Relaxed point defects in KGaO2 (Pbca)

Each is one defect in a periodic cell, named by the atoms that it adds and removes. Nearby atoms may have rearranged, and its site needn't be the most stable one. Unless it was free, the lattice is the bulk crystal's, which may come from another functional.

O in place of one K atom (Ga32K31O65, charge -2, atomic moments summing to 0.9 μB), loosely relaxed in r2SCAN:
128
Lattice="11.0153 0 0 0 11.0459 0 0 0 15.8149" pbc="T T T"
O 8.645 8.928 0.058
O 10.578 3.393 0.206
O 3.166 8.92 0.165
O 5 3.219 0.398
K 9.515 0.239 1.035
Ga 6.711 2.901 1.008
K 4.121 5.645 0.966
K 9.699 5.69 1.011
Ga 7.141 8.423 0.999
Ga 1.591 8.475 1.03
Ga 1.169 2.852 1.119
K 4.145 0.226 1.152
O 1.851 4.512 1.635
O 7.357 4.538 1.601
O 6.405 10.012 1.585
O 0.822 10.055 1.589
O 2.32 1.724 2.305
O 0.171 1.764 2.383
O 7.55 7.379 2.445
O 6.664 1.775 2.453
O 1.884 7.385 2.479
Ga 1.366 0.18 2.947
K 4.514 8.368 2.874
K 10.047 8.431 2.946
Ga 6.864 0.04 3.027
Ga 1.472 5.66 2.998
Ga 6.996 5.697 2.998
K 4.351 3.049 3.232
K 9.014 3.033 3.233
O 10.716 5.355 3.422
O 5.196 5.605 3.354
O 2.997 10.428 3.543
O 8.593 10.658 3.499
O 2.464 5.373 4.531
O 7.987 5.447 4.531
O 5.78 10.716 4.464
O 0.397 10.908 4.532
K 1.131 2.901 4.756
Ga 9.641 0.077 4.949
Ga 4.235 5.698 4.929
Ga 4.02 11.038 4.933
Ga 9.766 5.663 4.959
K 1.773 8.494 5.005
K 7.25 8.446 5.055
O 3.585 1.72 5.47
O 9.156 1.756 5.539
O 4.654 7.398 5.498
O 10.272 7.353 5.505
O 4.661 4.489 6.245
O 10.213 4.47 6.299
O 9.167 10.008 6.358
O 3.643 10.043 6.454
K 6.891 0.448 6.736
Ga 3.983 2.879 6.835
K 1.405 0.274 6.936
Ga 9.487 2.884 6.928
K 6.955 5.543 6.899
K 1.467 5.712 6.933
Ga 9.939 8.444 6.941
Ga 4.417 8.46 6.968
O 2.404 3.347 7.712
O 6.043 8.952 7.699
O 0.507 8.929 7.77
O 8.017 3.378 7.934
O 10.667 2.154 8.155
O 5.124 2.266 8.158
O 3.297 7.7 8.227
O 8.789 7.709 8.181
Ga 1.246 2.622 8.939
K 4.158 5.268 8.859
K 9.692 5.33 8.878
Ga 7.152 8.141 8.913
K 4.294 10.903 8.91
K 9.663 10.85 8.88
Ga 6.721 2.636 8.992
Ga 1.673 8.163 8.967
O 6.407 6.525 9.435
O 7.393 0.994 9.535
O 0.921 6.555 9.503
O 1.992 1.037 9.563
O 0.937 3.713 10.396
O 7.35 9.169 10.441
O 6.423 3.718 10.46
O 1.911 9.206 10.466
K 9.374 2.602 10.735
K 3.872 2.621 10.83
K 4.513 8.089 10.836
K 10.006 8.118 10.794
Ga 1.365 5.441 10.904
Ga 6.863 5.47 10.884
Ga 1.487 10.945 10.926
Ga 6.973 10.911 10.931
O 10.722 0.244 11.311
O 3.147 5.689 11.307
O 8.641 5.773 11.28
O 5.222 0.269 11.39
O 0.375 5.816 12.417
O 5.887 5.933 12.385
O 2.442 0.208 12.478
O 7.969 0.169 12.452
Ga 4.159 5.443 12.835
Ga 9.623 5.424 12.811
K 6.604 2.539 12.902
K 1.051 2.586 12.878
Ga 4.213 10.936 12.897
Ga 9.751 10.932 12.853
K 1.726 8.164 13.009
K 7.264 8.186 12.999
O 9.3 3.656 13.227
O 4.05 3.669 13.315
O 4.67 9.198 13.345
O 10.171 9.18 13.286
O 3.617 6.53 14.227
O 9.137 6.514 14.223
O 4.588 0.965 14.347
O 10.159 1.003 14.257
Ga 3.913 2.627 14.844
Ga 9.476 2.658 14.784
K 6.858 5.278 14.821
Ga 4.359 8.134 14.82
Ga 9.883 8.13 14.776
K 1.334 5.249 14.886
K 6.925 10.917 14.889
K 1.487 11.02 14.965
O 2.154 2.518 15.332
O 7.753 2.35 15.411
O 0.431 7.684 15.634
O 5.913 7.631 15.678

O in place of one Ga atom (Ga31K32O65, charge +1, atomic moments summing to 1.7 μB), loosely relaxed in r2SCAN:
128
Lattice="11.0153 0 0 0 11.0459 0 0 0 15.8149" pbc="T T T"
O 10.626 3.503 0.099
O 5.093 3.33 0.193
O 3.307 8.867 0.232
O 8.74 8.946 0.27
Ga 1.171 2.99 0.935
K 4.244 5.707 0.908
K 4.083 0.249 0.961
Ga 6.67 2.898 1.037
K 9.63 5.814 0.999
Ga 7.114 8.446 0.991
K 9.795 0.261 1.086
Ga 1.789 8.369 1.08
O 1.94 4.563 1.55
O 6.305 10.019 1.538
O 7.389 4.517 1.583
O 1.233 10.157 1.783
O 0.708 1.962 2.407
O 6.329 1.837 2.514
O 7.367 7.375 2.474
O 1.943 7.348 2.559
Ga 6.738 0.085 2.933
K 3.812 2.999 2.877
K 9.262 3.008 2.88
K 4.591 8.301 2.921
K 10.002 8.504 2.911
O 1.66 10.863 2.93
Ga 1.466 5.603 2.998
Ga 6.951 5.64 2.978
O 3.008 10.494 3.283
O 5.17 5.343 3.375
O 10.701 5.321 3.381
O 8.49 10.795 3.41
O 5.677 10.687 4.401
O 2.426 5.213 4.521
O 7.939 5.285 4.497
O 0.149 10.53 4.743
Ga 9.431 0.112 4.943
Ga 4.189 5.588 4.923
Ga 9.708 5.629 4.917
Ga 3.99 0.035 4.955
K 1.015 2.854 4.971
K 6.589 2.959 5.015
K 1.687 8.373 5.046
K 7.2 8.421 5.022
O 3.564 1.764 5.344
O 9.156 1.866 5.386
O 10.065 7.377 5.403
O 4.608 7.306 5.458
O 4.66 4.425 6.275
O 10.167 4.505 6.306
O 3.527 9.972 6.319
O 9.057 10.031 6.361
Ga 3.886 2.846 6.844
K 6.781 0.204 6.913
Ga 9.415 2.917 6.89
K 6.891 5.741 6.928
Ga 4.325 8.388 6.913
Ga 9.839 8.42 6.899
K 1.316 0.208 7.005
K 1.408 5.69 6.955
O 2.287 3.29 7.637
O 7.789 3.345 7.643
O 0.431 8.86 7.677
O 5.923 8.883 7.685
O 5.063 2.113 8.056
O 10.543 2.178 8.141
O 8.682 7.701 8.132
O 3.178 7.668 8.152
Ga 1.148 2.613 8.921
Ga 6.647 2.613 8.894
K 4.097 5.268 8.876
K 9.564 5.316 8.894
Ga 1.571 8.137 8.934
Ga 7.082 8.155 8.928
K 4.154 10.806 8.919
K 9.658 10.827 8.916
O 1.912 1.029 9.499
O 7.408 1.03 9.477
O 0.805 6.552 9.505
O 6.334 6.556 9.489
O 6.364 3.71 10.347
O 0.904 3.691 10.387
O 1.844 9.227 10.39
O 7.352 9.227 10.399
K 3.793 2.597 10.8
K 9.314 2.608 10.812
K 4.432 8.095 10.791
K 9.933 8.126 10.818
Ga 1.287 5.429 10.887
Ga 6.791 5.434 10.883
Ga 1.453 10.965 10.899
Ga 6.964 10.967 10.888
O 5.202 0.286 11.302
O 10.707 0.283 11.306
O 3.056 5.767 11.295
O 8.554 5.789 11.326
O 2.444 0.237 12.426
O 7.962 0.27 12.408
O 0.307 5.74 12.422
O 5.811 5.762 12.414
Ga 4.042 5.428 12.821
Ga 9.551 5.442 12.844
Ga 4.221 10.953 12.819
Ga 9.731 10.999 12.834
K 1.074 2.635 12.934
K 6.531 2.598 12.859
K 1.708 8.133 12.86
K 7.21 8.113 12.89
O 3.657 3.688 13.312
O 4.621 9.207 13.282
O 10.161 9.264 13.333
O 9.046 3.73 13.35
O 4.674 1.011 14.227
O 10.19 1.059 14.246
O 3.589 6.564 14.213
O 9.197 6.598 14.259
Ga 3.928 2.614 14.776
Ga 9.423 2.654 14.801
K 6.912 5.288 14.796
Ga 4.412 8.134 14.752
Ga 9.866 8.232 14.819
K 1.434 10.816 14.817
K 6.979 10.875 14.84
K 1.275 5.476 14.854
O 6.027 7.687 15.522
O 2.336 2.16 15.601
O 7.918 2.137 15.738
O 0.455 7.948 15.737

O in place of one Ga atom (Ga31K32O65, charge -1), loosely relaxed in r2SCAN:
128
Lattice="11.0153 0 0 0 11.0459 0 0 0 15.8149" pbc="T T T"
O 8.655 8.769 0.216
O 4.99 3.296 0.276
O 10.445 3.12 0.404
K 3.912 0.055 0.94
K 9.691 5.608 0.907
Ga 1.516 8.275 0.884
K 9.633 0.126 1.01
Ga 1.123 2.881 1.047
Ga 6.637 2.885 1.01
K 4.143 5.711 1.026
Ga 7.04 8.389 1.026
O 0.64 9.726 1.438
O 7.395 4.494 1.55
O 1.879 4.444 1.594
O 6.331 9.997 1.622
O 2.061 7.23 2.334
O 6.503 1.819 2.486
O 7.22 7.336 2.527
O 0.977 2.189 2.827
K 9.816 8.336 2.779
K 3.763 2.69 2.944
Ga 6.779 0.074 3.018
O 0.396 0.827 3.035
K 9.291 2.994 3.004
Ga 1.491 5.614 2.989
Ga 6.929 5.568 2.981
K 4.465 8.394 2.951
O 3.535 10.877 3.343
O 5.196 5.133 3.426
O 10.704 5.428 3.358
O 8.587 10.753 3.385
K 1.525 9.434 3.964
O 0.179 0.685 4.45
O 2.463 5.241 4.513
O 7.971 5.235 4.471
O 6.089 10.935 4.718
Ga 9.35 0.302 4.916
K 6.423 2.906 4.947
Ga 4.228 5.56 4.938
Ga 9.715 5.673 4.893
Ga 4.237 0.091 4.952
K 7.255 8.492 5.051
K 1.222 3.045 5.32
O 10.006 7.436 5.377
O 8.78 1.923 5.537
O 4.738 7.265 5.453
O 3.729 1.793 5.57
O 10.169 4.56 6.301
O 3.633 9.982 6.289
O 9.345 10.166 6.306
O 4.701 4.495 6.378
K 1.382 0.143 6.84
K 1.439 5.963 6.823
Ga 9.384 2.984 6.909
K 6.954 5.753 6.893
Ga 4.349 8.393 6.856
Ga 9.926 8.49 6.87
Ga 3.989 2.902 6.991
K 6.941 0.215 7.103
O 0.492 8.864 7.722
O 5.967 8.86 7.667
O 2.413 3.431 7.814
O 10.682 2.161 7.936
O 7.937 3.482 7.941
O 8.748 7.827 8.125
O 5.141 2.159 8.225
O 3.266 7.732 8.205
Ga 1.176 2.615 8.903
K 4.137 5.339 8.886
K 9.629 5.417 8.853
Ga 7.109 8.153 8.915
K 4.15 10.788 8.87
K 9.771 10.884 8.891
Ga 6.719 2.644 9.036
Ga 1.635 8.134 8.961
O 1.858 0.975 9.465
O 0.883 6.528 9.499
O 6.433 6.521 9.473
O 7.506 1.056 9.599
O 0.84 3.649 10.391
O 7.336 9.202 10.411
O 6.361 3.684 10.503
O 1.85 9.186 10.455
K 3.797 2.575 10.783
K 9.345 2.646 10.822
K 4.466 8.049 10.81
K 9.958 8.104 10.813
Ga 1.303 5.377 10.88
Ga 6.843 5.42 10.899
Ga 1.444 10.93 10.906
Ga 6.965 10.938 10.926
O 10.69 0.224 11.338
O 5.191 0.252 11.301
O 3.084 5.653 11.279
O 8.625 5.687 11.283
O 2.438 0.243 12.417
O 0.337 5.735 12.415
O 5.832 5.804 12.397
O 7.92 0.144 12.486
Ga 4.085 5.354 12.799
Ga 9.585 5.4 12.835
Ga 4.201 10.915 12.822
K 1.031 2.516 12.894
K 6.557 2.52 12.931
K 7.202 8.138 12.945
Ga 9.701 10.889 12.858
K 1.68 8.063 12.979
O 3.678 3.62 13.324
O 9.283 3.647 13.349
O 4.633 9.17 13.26
O 10.125 9.157 13.351
O 4.628 0.966 14.247
O 10.144 0.968 14.247
O 3.624 6.453 14.195
O 9.008 6.505 14.182
Ga 4.33 8.082 14.724
Ga 9.384 2.545 14.817
Ga 3.888 2.558 14.823
K 1.438 5.138 14.771
K 6.779 5.277 14.826
Ga 9.84 8.05 14.806
K 1.365 10.783 14.874
K 6.884 10.813 14.906
O 7.698 2.222 15.466
O 0.4 7.387 15.486
O 2.221 2.169 15.577
O 5.91 7.674 15.581
O 3.068 8.81 15.81

O in place of one Ga atom (Ga31K32O65, charge -3), loosely relaxed in r2SCAN:
128
Lattice="11.0153 0 0 0 11.0459 0 0 0 15.8149" pbc="T T T"
O 8.764 8.891 0.214
O 3.299 8.676 0.295
K 4.039 0.08 0.886
K 4.418 5.664 0.941
K 9.691 5.919 0.922
K 9.719 0.323 0.972
Ga 6.672 2.854 0.965
Ga 7.126 8.416 0.952
Ga 1.601 8.466 0.988
O 0.975 10.17 1.411
O 7.397 4.446 1.618
O 6.291 9.936 1.564
O 2.203 4.878 1.824
O 6.153 1.718 2.32
K 3.206 2.653 2.268
K 9.799 3.244 2.317
O 7.382 7.312 2.399
O 1.652 7.737 2.669
Ga 6.768 0.073 2.91
K 4.401 8.39 2.944
Ga 6.979 5.607 2.983
K 9.95 8.392 2.956
O 0.659 1.547 3.072
Ga 1.54 5.924 3.07
Ga 1.239 10.798 3.125
O 8.523 10.784 3.316
O 5.208 5.357 3.426
O 10.755 5.496 3.397
O 3.056 10.74 3.409
O 10.68 1.738 4.163
O 7.958 5.338 4.515
O 0.165 10.192 4.465
O 5.815 10.757 4.464
K 6.485 2.932 4.71
O 2.444 5.785 4.728
Ga 9.578 0.205 4.801
Ga 4.071 0.085 4.892
Ga 9.738 5.599 4.912
K 7.28 8.504 4.914
K 1.409 3.345 4.955
Ga 4.259 5.697 4.962
K 1.714 8.334 5.271
O 3.709 1.829 5.393
O 4.883 7.361 5.534
O 10.13 7.284 5.552
O 8.673 1.656 5.68
O 10.187 4.418 6.254
O 4.696 4.499 6.304
O 3.612 10.034 6.321
O 9.099 10.059 6.256
K 1.239 0.289 6.69
Ga 9.355 2.87 6.84
K 6.816 0.222 6.898
Ga 3.984 2.893 6.865
K 6.956 5.76 6.899
Ga 4.387 8.452 6.917
Ga 9.848 8.509 6.87
K 1.316 5.725 7.067
O 2.375 3.349 7.668
O 0.414 8.939 7.765
O 5.886 8.976 7.848
O 7.928 3.501 7.883
O 10.594 2.18 8.047
O 5.113 2.188 8.131
O 3.154 7.684 8.077
O 8.705 7.763 8.127
K 9.624 5.38 8.813
K 4.131 10.863 8.838
K 9.64 10.888 8.786
Ga 1.171 2.597 8.85
K 4.132 5.294 8.876
Ga 7.114 8.16 8.942
Ga 6.7 2.671 8.953
Ga 1.593 8.178 8.955
O 1.868 0.971 9.389
O 7.431 1.067 9.533
O 6.372 6.547 9.458
O 0.842 6.589 9.572
O 0.953 3.671 10.333
O 6.321 3.736 10.409
O 1.912 9.219 10.435
O 7.431 9.213 10.411
K 3.785 2.523 10.735
K 9.395 2.629 10.742
K 4.452 8.1 10.763
K 9.957 8.178 10.811
Ga 1.318 5.394 10.908
Ga 6.856 5.449 10.875
Ga 6.97 10.938 10.875
Ga 1.441 10.964 10.853
O 5.176 0.12 11.229
O 10.665 0.196 11.2
O 8.635 5.812 11.222
O 3.087 5.759 11.282
O 2.456 0.362 12.327
O 7.927 0.174 12.423
O 5.855 5.879 12.364
O 0.352 5.579 12.467
Ga 4.121 5.372 12.781
Ga 9.557 5.406 12.809
Ga 4.185 10.899 12.773
Ga 9.728 10.997 12.779
K 6.528 2.531 12.851
K 7.189 8.17 12.897
K 1.689 7.943 12.97
K 1.125 2.735 13.082
O 3.862 3.59 13.14
O 8.852 3.726 13.148
O 4.407 9.125 13.252
O 10.222 9.294 13.315
O 4.784 0.907 14.142
O 10.16 1.143 14.092
O 9.102 6.661 14.092
O 3.656 6.427 14.219
Ga 3.993 2.534 14.686
Ga 9.351 2.741 14.675
K 6.948 5.285 14.765
Ga 4.361 8.05 14.751
Ga 9.91 8.191 14.753
K 1.416 10.998 14.763
K 6.995 10.829 14.868
K 1.562 4.948 15.196
O 6.061 7.743 15.416
O 2.47 2.166 15.514
O 0.494 7.704 15.542
O 10.407 3.766 15.644
O 7.9 2.074 15.655
O 5.26 3.395 15.737

O in place of one Ga atom (Ga31K32O65, charge -2, atomic moments summing to 0.8 μB), loosely relaxed in r2SCAN:
128
Lattice="11.0153 0 0 0 11.0459 0 0 0 15.8149" pbc="T T T"
O 8.765 8.889 0.209
O 3.294 8.699 0.295
K 4.042 0.102 0.917
K 9.701 0.293 0.949
K 4.404 5.715 0.934
K 9.696 5.863 0.921
Ga 6.666 2.866 0.97
Ga 7.128 8.422 0.951
Ga 1.6 8.454 0.985
O 0.963 10.155 1.413
O 7.402 4.464 1.587
O 6.302 9.95 1.558
O 2.186 4.889 1.766
O 6.168 1.733 2.33
K 3.313 2.726 2.37
K 9.683 3.201 2.406
O 7.376 7.318 2.399
O 1.665 7.709 2.658
Ga 6.781 0.08 2.909
K 4.415 8.413 2.944
K 9.957 8.387 2.942
Ga 6.972 5.608 2.97
O 0.696 1.575 3.104
Ga 1.519 5.898 3.061
Ga 1.258 10.785 3.113
O 8.544 10.806 3.304
O 5.199 5.333 3.41
O 10.744 5.465 3.383
O 3.067 10.769 3.405
O 10.737 1.732 4.152
O 7.952 5.313 4.496
O 0.181 10.201 4.458
O 5.826 10.766 4.459
K 6.481 2.926 4.743
O 2.443 5.748 4.693
Ga 9.578 0.164 4.812
Ga 4.083 0.093 4.899
Ga 9.727 5.599 4.904
K 7.276 8.496 4.915
K 1.41 3.349 5.035
Ga 4.261 5.688 4.952
K 1.723 8.307 5.264
O 3.711 1.837 5.39
O 10.131 7.287 5.524
O 4.857 7.361 5.513
O 8.717 1.654 5.643
O 10.186 4.42 6.245
O 4.7 4.498 6.298
O 3.61 10.03 6.309
O 9.1 10.043 6.256
K 1.254 0.254 6.72
Ga 9.362 2.867 6.834
K 6.838 0.232 6.893
Ga 3.989 2.895 6.872
K 6.958 5.756 6.893
Ga 4.385 8.449 6.91
Ga 9.849 8.491 6.867
K 1.321 5.738 7.063
O 2.386 3.362 7.679
O 0.417 8.922 7.751
O 5.892 8.974 7.823
O 7.925 3.485 7.86
O 10.609 2.171 8.025
O 5.118 2.181 8.13
O 3.152 7.689 8.076
O 8.701 7.756 8.122
Ga 1.174 2.601 8.849
K 9.619 5.369 8.812
K 4.142 10.857 8.847
K 9.648 10.886 8.789
Ga 6.705 2.667 8.948
K 4.136 5.308 8.866
Ga 7.109 8.168 8.933
Ga 1.593 8.178 8.956
O 1.875 0.979 9.39
O 7.44 1.067 9.533
O 6.378 6.552 9.458
O 0.833 6.592 9.577
O 0.937 3.675 10.331
O 6.335 3.733 10.406
O 1.912 9.226 10.43
O 7.413 9.218 10.41
K 3.785 2.55 10.722
K 9.382 2.631 10.747
K 4.46 8.107 10.76
K 9.951 8.184 10.789
Ga 1.441 10.969 10.847
Ga 1.313 5.395 10.906
Ga 6.851 5.449 10.869
Ga 6.969 10.945 10.878
O 10.667 0.204 11.208
O 8.633 5.798 11.229
O 5.184 0.178 11.256
O 3.082 5.764 11.276
O 2.443 0.375 12.331
O 7.926 0.179 12.431
O 5.848 5.865 12.363
O 0.358 5.565 12.48
K 6.516 2.548 12.848
Ga 4.106 5.394 12.779
Ga 9.559 5.411 12.802
Ga 4.171 10.929 12.777
Ga 9.723 10.97 12.773
K 1.694 7.963 12.945
K 7.197 8.163 12.898
K 1.109 2.719 13.016
O 3.817 3.614 13.156
O 8.896 3.728 13.206
O 4.42 9.157 13.253
O 10.216 9.268 13.309
O 10.169 1.108 14.098
O 9.114 6.625 14.125
O 4.714 0.94 14.18
O 3.65 6.455 14.215
Ga 3.978 2.587 14.697
Ga 9.363 2.686 14.681
Ga 4.358 8.076 14.747
K 6.921 5.294 14.755
Ga 9.908 8.176 14.756
K 1.42 10.975 14.765
K 6.956 10.832 14.86
K 1.52 5.027 15.131
O 6.057 7.759 15.411
O 2.441 2.18 15.541
O 0.493 7.687 15.543
O 7.886 2.089 15.643
O 10.487 3.591 15.745
O 5.224 3.409 15.784

K in place of one O atom (Ga32K33O63, charge +1), loosely relaxed in r2SCAN:
128
Lattice="11.0153 0 0 0 11.0459 0 0 0 15.8149" pbc="T T T"
O 2.524 2.216 0.002
O 10.728 3.427 0.145
O 8.912 8.616 0.531
O 3.454 8.534 0.563
K 4.069 0.016 0.912
K 9.758 0.098 0.856
Ga 6.858 2.914 0.879
K 4.317 5.807 0.957
Ga 7.13 8.421 0.979
Ga 1.239 3.016 1.084
Ga 1.675 8.474 1.072
K 9.872 5.775 1.26
O 7.482 4.529 1.547
O 6.458 10.078 1.45
O 1.181 10.182 1.632
O 2.041 4.571 1.733
K 4.155 2.872 2.078
O 6.512 1.858 2.37
O 1.379 7.384 2.522
O 6.967 7.353 2.472
O 0.842 1.982 2.561
K 9.271 2.855 2.809
Ga 6.901 0.112 2.866
Ga 1.368 0.278 3.044
Ga 6.882 5.578 2.957
K 4.531 8.586 3.029
K 9.969 8.569 3.004
Ga 1.691 5.678 3.22
O 8.686 10.945 3.285
O 5.164 5.043 3.443
O 3.168 0.439 3.508
O 11.01 5.04 3.775
O 5.911 10.641 4.346
K 2.878 2.932 4.431
O 7.991 5.342 4.412
O 0.327 10.938 4.536
Ga 3.941 5.721 4.724
Ga 9.522 0.103 4.91
K 6.534 2.997 4.892
Ga 4.255 0.088 4.968
Ga 9.717 5.593 5
K 7.203 8.336 5.026
K 0.291 2.745 5.141
K 1.536 8.48 5.073
O 4.719 7.273 5.391
O 10.149 7.328 5.432
O 8.993 1.779 5.525
O 4.495 1.597 6.011
O 3.531 9.897 6.103
O 4.163 4.55 6.206
O 9.057 9.959 6.221
O 9.896 4.52 6.495
K 6.855 0.263 6.824
K 6.683 5.682 6.838
Ga 4.282 8.366 6.817
Ga 9.774 8.383 6.891
K 1.362 0.092 6.96
Ga 9.131 2.909 7.011
K 1.345 5.544 6.962
Ga 3.901 2.952 7.117
O 2.036 2.902 7.252
O 7.414 3.235 7.505
O 0.262 8.917 7.804
O 5.776 8.891 7.763
O 2.978 7.619 7.871
O 8.525 7.619 7.985
O 10.314 2.276 8.281
K 4.24 0.024 8.719
O 4.753 2.85 8.717
Ga 1.06 2.554 8.813
K 9.503 10.852 8.826
K 4.052 5.457 8.929
Ga 1.523 8.125 8.885
Ga 7.021 8.14 8.907
K 9.436 5.327 9.03
Ga 6.568 2.721 9.052
O 1.803 0.974 9.416
O 7.143 0.999 9.375
O 0.787 6.528 9.47
O 6.343 6.538 9.558
O 1.125 3.697 10.248
O 1.926 9.19 10.329
O 7.39 9.256 10.327
O 7.025 3.726 10.504
Ga 1.345 5.436 10.846
K 4.437 8.244 10.778
K 9.949 8.243 10.765
Ga 1.413 10.9 10.825
Ga 6.896 10.964 10.85
K 9.367 2.479 10.885
K 3.616 2.506 10.981
Ga 6.897 5.491 10.982
O 10.635 0.003 11.224
O 5.107 0.091 11.26
O 3.077 5.885 11.319
O 8.575 6.074 11.518
O 2.364 0.33 12.342
O 7.93 0.388 12.311
O 0.401 5.625 12.408
O 5.824 5.656 12.462
Ga 4.038 5.442 12.841
K 1.723 8.075 12.822
K 7.214 8.126 12.819
Ga 4.107 10.948 12.79
Ga 9.661 10.949 12.788
K 1.053 2.741 12.881
Ga 9.649 5.468 12.891
K 6.627 2.702 12.981
O 3.521 3.73 13.329
O 9.187 3.723 13.314
O 4.288 9.212 13.36
O 9.703 9.205 13.376
O 10.283 1.054 14.099
O 4.624 1.012 14.171
O 3.647 6.517 14.28
O 9.458 6.429 14.453
Ga 3.97 2.648 14.73
K 6.932 10.826 14.728
Ga 9.564 2.643 14.751
K 7.031 5.449 14.819
Ga 4.379 8.118 14.823
K 1.5 10.904 14.8
K 1.306 5.52 14.933
Ga 9.924 8.158 14.87
O 6.15 7.9 15.319
O 0.693 8.169 15.362
O 8.058 2.063 15.629
O 5.359 3.412 15.704

K in place of one O atom (Ga32K33O63, charge +3), relaxed in r2SCAN:
128
Lattice="11.0153 0 0 0 11.0459 0 0 0 15.8149" pbc="T T T"
Ga 0.62 2.022 0.222
O 10.55 3.527 0.16
O 4.859 3.237 0.357
O 3.223 8.615 0.438
O 8.744 8.66 0.351
K 9.361 0.026 0.928
K 4.084 0.128 0.943
Ga 6.561 2.911 1.028
K 4.433 5.8 0.983
K 9.441 5.83 1.027
Ga 7.048 8.396 1.036
Ga 1.517 8.379 1.11
O 0.831 10.063 1.464
O 7.226 4.55 1.586
O 6.396 10.05 1.563
K 1.539 4.368 1.846
O 0.813 1.773 2.043
O 6.444 1.855 2.524
O 7.155 7.36 2.556
O 1.59 7.482 2.742
Ga 1.282 0.148 2.861
K 9.219 2.807 2.864
K 9.777 8.555 2.934
Ga 6.799 0.102 3
K 3.965 2.74 2.986
Ga 6.813 5.614 3.047
K 4.41 8.517 2.98
O 10.592 5.164 3.397
O 3.046 10.937 3.39
O 8.588 10.896 3.36
O 5.045 5.247 3.458
Ga 0.904 6.322 3.945
O 0.359 0.038 4.446
O 2.283 5.295 4.541
O 5.817 10.794 4.511
O 7.817 5.345 4.584
Ga 9.583 0.138 4.879
Ga 4.074 0.144 4.951
Ga 9.58 5.445 4.967
Ga 4.08 5.647 4.986
K 1.06 2.859 5.094
K 6.547 2.92 5.127
K 7.072 8.425 5.109
K 1.79 8.883 5.115
O 10.575 7.11 5.265
O 3.684 1.877 5.425
O 9.075 1.8 5.479
O 4.401 7.403 5.452
O 9.219 9.846 6.091
O 10.182 4.432 6.34
O 4.561 4.545 6.369
O 3.677 10.109 6.391
Ga 10.002 8.321 6.75
Ga 3.932 2.899 6.935
K 6.972 0.185 6.95
K 1.381 0.267 6.971
Ga 9.413 2.848 6.952
K 6.808 5.687 7.007
Ga 4.356 8.469 6.962
K 1.469 5.692 7.097
O 0.531 8.828 7.589
O 2.31 3.299 7.688
O 7.841 3.369 7.737
O 6.013 8.873 7.668
O 8.701 7.569 7.796
O 10.593 2.101 8.132
O 5.129 2.151 8.117
O 3.27 7.81 8.292
Ga 7.239 8.143 8.842
Ga 1.169 2.593 8.928
K 9.6 5.334 8.87
K 9.806 10.75 8.937
K 4.266 10.842 8.946
Ga 6.704 2.618 8.967
K 4.127 5.334 8.957
Ga 1.595 8.18 8.958
O 1.922 0.998 9.478
O 0.823 6.594 9.514
O 6.416 6.62 9.484
O 7.527 1.068 9.583
O 0.903 3.717 10.346
O 7.704 9.243 10.266
O 6.347 3.745 10.379
O 1.652 9.231 10.466
K 3.872 2.519 10.755
K 9.388 2.653 10.759
K 4.481 8.12 10.787
Ga 1.29 5.436 10.861
Ga 6.818 5.466 10.862
Ga 7.2 10.902 10.929
Ga 1.495 11.001 10.925
K 10.047 8.114 11.025
O 3.032 5.805 11.348
O 8.588 5.776 11.253
O 5.418 0.032 11.371
O 10.822 0.44 11.521
O 2.612 0.387 12.317
O 0.292 5.719 12.393
O 5.819 5.88 12.362
O 8.126 0.17 12.55
K 1.148 2.629 12.749
K 6.578 2.514 12.781
Ga 4.095 5.419 12.804
Ga 9.534 5.434 12.779
K 1.768 7.957 12.831
Ga 4.295 10.913 12.811
K 7.16 8.145 12.879
Ga 9.895 11.029 13.028
O 3.848 3.638 13.233
O 9.053 3.704 13.267
O 4.314 9.155 13.379
O 10.388 9.356 13.616
O 9.103 6.602 14.141
O 4.724 0.953 14.245
O 3.632 6.407 14.309
O 10.412 1.214 14.56
K 1.711 10.514 14.634
Ga 3.959 2.562 14.704
K 1.327 5.218 14.656
K 6.838 5.306 14.722
Ga 9.287 2.788 14.805
Ga 4.295 8.055 14.841
K 6.896 10.778 14.837
Ga 9.926 8.083 14.873
O 2.234 2.227 15.305
O 5.989 7.745 15.499
O 7.727 2.228 15.572
O 0.45 7.475 15.73
